FePt6Au (I4/mmm)

This crystal was derived from FePt6Cu (Fm-3m; itself a constructed crystal) by replacing Cu by Au.

The geometry is from PBEsol (VASP, 500 eV cutoff) under symmetry constraints. Single-point runs followed with r2SCAN (VASP). Values from the machine-learned potential MACE-MPA-0 follow a separate relaxation.

Computing times, on virtual CPUs of a shared AMD EPYC server
Method | k-points | One run
PBEsol (VASP) | 6×6×4 | not given
r2SCAN (VASP) | 6×6×4 | not given
MACE-MPA-0 | n/a | under 1 s on 1 CPU
PBEsol+DMFT (w2dynamics) | 8×8×8 | 8.4 min on 8 CPUs
One run is the wall time to compute the 16-atom cell from scratch, at fixed geometry with those k-points, plus any analysis of its bands, orbitals and charges, which differs between methods. DMFT's k-points and times are for primitive cells, which can have fewer atoms, and one run covers its bands and all the iterations of its loop.

The density of states is a broadened average over interpolated bands, and can be 20% or more from the value at the Fermi level itself. Bulk FePt6Au was computed with one antiparallel order, which can lower its symmetry. At its relaxed geometry under PBEsol, the parallel order ends about 35 meV per magnetic atom higher, and no other order was tried.

data_FePt6Au
_symmetry_space_group_name_H-M 'I4/mmm'
_symmetry_Int_Tables_number 139
_cell_length_a 5.543
_cell_length_b 5.543
_cell_length_c 7.769
_cell_angle_alpha 90
_cell_angle_beta 90
_cell_angle_gamma 90
loop_
_atom_site_label
_atom_site_fract_x
_atom_site_fract_y
_atom_site_fract_z
Fe1 0 0 0
Au1 0 0 0.5
Pt1 0 0.5 0
Pt2 0.25 0.25 0.25

Formation energy (eV/atom): PBEsol gives −0.030, MACE-MPA-0 gives −0.049
Volume per atom (Å³): PBEsol gives 14.92, MACE-MPA-0 gives 15.60
Bulk modulus (GPa): MACE-MPA-0 gives 224
Density of states within 0.4 eV of E_F (states/eV per atom): PBEsol gives 1.11, r2SCAN gives 0.98

It has no band gap in PBEsol, and the states at the Fermi level are mainly Pt d. Dynamical mean-field theory (PBEsol+DMFT in w2dynamics; U = 6.6 eV and J = 0.82 eV on Fe d) describes the paramagnet at 600 K. Such results depend on U and J. The paramagnet is a metal whose carriers scatter strongly off the large moments of Fe, so no mass enhancement is given. It has unscreened d moments of up to 3.0 μB.

At 0 K, MACE-MPA-0 finds no imaginary vibration in a supercell of 64 atoms.